Relaxed surfaces of CaSr4O5 (R-3m)

Miller indices refer to the conventional cell with roughly a = 3.6 Å, c = 43.9 Å. A slab's termination, or an adsorbate's site, needn't be the most stable one. Unless it was free, the lattice is the bulk crystal's, which may come from another functional.

A (1 0 -1 10) slab (5 Ca, 25 O and 20 Sr atoms), relaxed in r2SCAN+rVV10:
50
Lattice="3.5829 0 0 0 17.9368 0 0 0 25.6913" pbc="T T F"
Sr 1.791 1.743 7.723
Sr 1.791 5.411 7.698
Sr 1.791 9.088 7.742
O 0 3.58 7.763
O 0 7.251 7.779
Sr 1.791 16.045 7.836
O 0 17.86 7.833
O 0 10.923 7.895
Ca 1.791 12.619 8.01
O 0 14.261 8.018
O 1.791 1.743 10.242
Sr 0 3.568 10.247
O 1.791 5.391 10.225
Sr 0 7.21 10.262
O 1.791 9.028 10.273
Sr 0 10.834 10.342
O 1.791 12.676 10.338
Sr 0 17.863 10.32
Ca 0 14.379 10.381
O 1.791 16.047 10.369
Sr 1.791 1.721 12.827
O 0 3.547 12.804
Sr 1.791 5.368 12.818
O 0 7.179 12.846
O 0 14.466 12.812
Ca 1.791 16.148 12.846
Sr 1.791 8.99 12.874
O 0 10.812 12.888
Sr 1.791 12.638 12.865
O 0 17.829 12.879
Sr 0 3.525 15.349
O 1.791 16.249 15.322
Ca 0 17.917 15.311
O 1.791 1.683 15.353
O 1.791 5.33 15.418
Sr 0 7.148 15.429
Sr 0 10.791 15.444
O 1.791 12.616 15.449
Sr 0 14.432 15.371
O 1.791 8.967 15.467
O 0 0.098 17.673
Ca 1.791 1.739 17.682
O 0 3.435 17.797
Sr 1.791 5.27 17.949
O 0 7.107 17.913
O 0 10.779 17.928
O 0 14.435 17.858
Sr 1.791 16.25 17.856
Sr 1.791 8.947 17.993
Sr 1.791 12.616 17.968

A (10-17) slab (8 Ca, 40 O and 32 Sr atoms), relaxed in r2SCAN+rVV10 with the first 30 atoms held:
80
Lattice="7.1658 0 0 -1.7914 16.3454 0 0 0 26.5275" pbc="T T F"
O 1.791 6.111 11.272
O 5.374 6.111 11.272
Sr 0 7.913 11.536
Sr 3.583 7.913 11.536
O 1.791 9.715 11.799
O 5.374 9.715 11.799
Sr 0 11.516 12.063
Sr 3.583 11.516 12.063
O 1.791 13.316 12.327
O 5.374 13.316 12.327
Ca 0 14.971 12.663
Ca 3.583 14.971 12.663
O 0 0.28 12.999
O 3.583 0.28 12.999
Sr 1.791 2.08 13.264
Sr 5.374 2.08 13.264
O 0 3.882 13.527
O 3.583 3.882 13.527
Sr 1.791 5.684 13.791
Sr 5.374 5.684 13.791
O 0 7.485 14.054
O 3.583 7.485 14.054
Sr 1.791 9.287 14.318
Sr 5.374 9.287 14.318
O 0 11.089 14.581
O 3.583 11.089 14.581
Sr 1.791 12.891 14.845
Sr 5.374 12.891 14.845
O 0 14.691 15.109
O 3.583 14.691 15.109
Sr -0.002 16.114 7.627
O 0.172 1.318 8.011
O 3.406 1.318 8.012
Sr 5.373 2.826 8.136
Sr 1.79 3.118 8.239
O -0.025 4.804 8.55
O 3.604 4.804 8.55
Sr 5.373 6.51 8.744
Sr 1.791 6.568 8.769
O 0.006 8.367 9.085
O 3.575 8.367 9.086
Sr 1.788 10.14 9.287
Sr 5.376 10.123 9.286
O -0.002 11.959 9.656
O 3.582 11.958 9.655
O -0.001 15.231 9.948
Ca 1.838 13.594 10.026
Ca 5.328 13.59 10.025
Sr -0.044 0.699 10.394
Sr 3.625 0.7 10.394
O 3.582 15.158 10.366
O 5.374 2.489 10.643
O 1.791 2.518 10.738
Sr -0.009 4.292 10.991
Sr 3.59 4.292 10.991
Ca -1.785 16.332 15.394
Ca 1.784 16.332 15.394
O 5.374 1.648 15.686
O 1.792 1.69 15.773
Sr 0.05 3.514 16.094
Sr 3.533 3.513 16.095
O 1.792 5.405 16.207
Sr 0.026 7.139 16.574
Sr 3.556 7.136 16.573
O 5.375 5.306 16.681
O 1.792 8.902 16.793
O 5.375 8.893 16.777
Sr -0.001 10.701 17.099
Sr 3.585 10.687 17.098
O 1.797 12.436 17.286
O 5.371 12.437 17.287
Sr 3.583 14.208 17.597
Sr 0 14.258 17.61
O 1.777 15.941 17.713
O 5.39 15.941 17.713
Ca 5.375 1.129 17.948
Ca 1.791 1.358 18.082
O -0.169 2.722 18.385
O 3.754 2.722 18.386
Sr 5.375 4.227 18.914
